Relaxed structures: PtS2 on ZrS3

In the stack, the two sheets are strained by up to about 3% to share a cell.

The stack (Pt10S56Zr12), relaxed in r2SCAN+rVV10:
78
Lattice="6.2087 0 0 -0.0234 17.7287 0 0 0 25.7407" pbc="T T F"
S 6.081 1.208 6.986
S 4.39 2.391 6.983
S 1.939 4.163 6.989
S 0.25 5.348 6.983
S 4 7.116 6.986
S 2.312 8.305 6.985
S 6.07 10.072 6.987
S 4.379 11.256 6.983
S 1.927 13.028 6.989
S 0.238 14.212 6.983
S 3.988 15.981 6.986
S 2.3 17.169 6.985
Zr 4.202 0.324 8.565
Zr 0.057 3.279 8.564
Zr 2.122 6.235 8.564
Zr 4.19 9.188 8.564
Zr 0.045 12.144 8.563
Zr 2.111 15.099 8.563
S 2.128 1.804 9.474
S 4.191 4.756 9.472
S 0.051 7.71 9.472
S 2.115 10.668 9.472
S 4.18 13.622 9.471
S 0.041 16.577 9.473
S 5.232 1.807 10.446
S 1.089 4.758 10.445
S 3.153 7.712 10.444
S 5.22 10.671 10.445
S 1.078 13.623 10.444
S 3.142 16.579 10.444
Zr 5.215 15.103 11.349
Zr 1.097 0.328 11.356
Zr 3.155 3.284 11.357
Zr 5.225 6.23 11.351
Zr 1.081 9.19 11.354
Zr 3.144 12.147 11.351
S 2.975 1.22 12.933
S 1.278 2.394 12.944
S 5.028 4.16 12.938
S 3.348 5.358 12.94
S 0.883 7.121 12.946
S 5.399 8.302 12.902
S 2.957 10.076 12.934
S 1.268 11.261 12.94
S 5.024 13.033 12.909
S 3.339 14.224 12.922
S 5.398 17.178 12.921
S 0.875 15.989 12.954
S 2.368 0.165 16.266
S 5.474 1.94 16.257
S 2.373 3.717 16.259
S 5.472 5.494 16.262
S 2.37 7.267 16.266
S 5.471 9.042 16.276
S 2.361 10.808 16.284
S 5.465 12.577 16.283
S 2.347 14.349 16.275
S 5.454 16.118 16.272
Pt 0.309 0.169 17.49
Pt 3.412 1.943 17.486
Pt 0.306 3.716 17.482
Pt 3.409 5.489 17.489
Pt 0.303 7.263 17.491
Pt 3.405 9.035 17.498
Pt 0.299 10.808 17.507
Pt 3.398 12.581 17.502
Pt 0.29 14.353 17.503
Pt 3.391 16.126 17.493
S 4.454 0.173 18.716
S 1.348 1.946 18.71
S 4.454 3.715 18.713
S 1.345 5.488 18.712
S 4.449 7.259 18.717
S 1.343 9.031 18.725
S 4.443 10.81 18.726
S 1.337 12.584 18.729
S 4.433 14.359 18.725
S 1.329 16.131 18.719
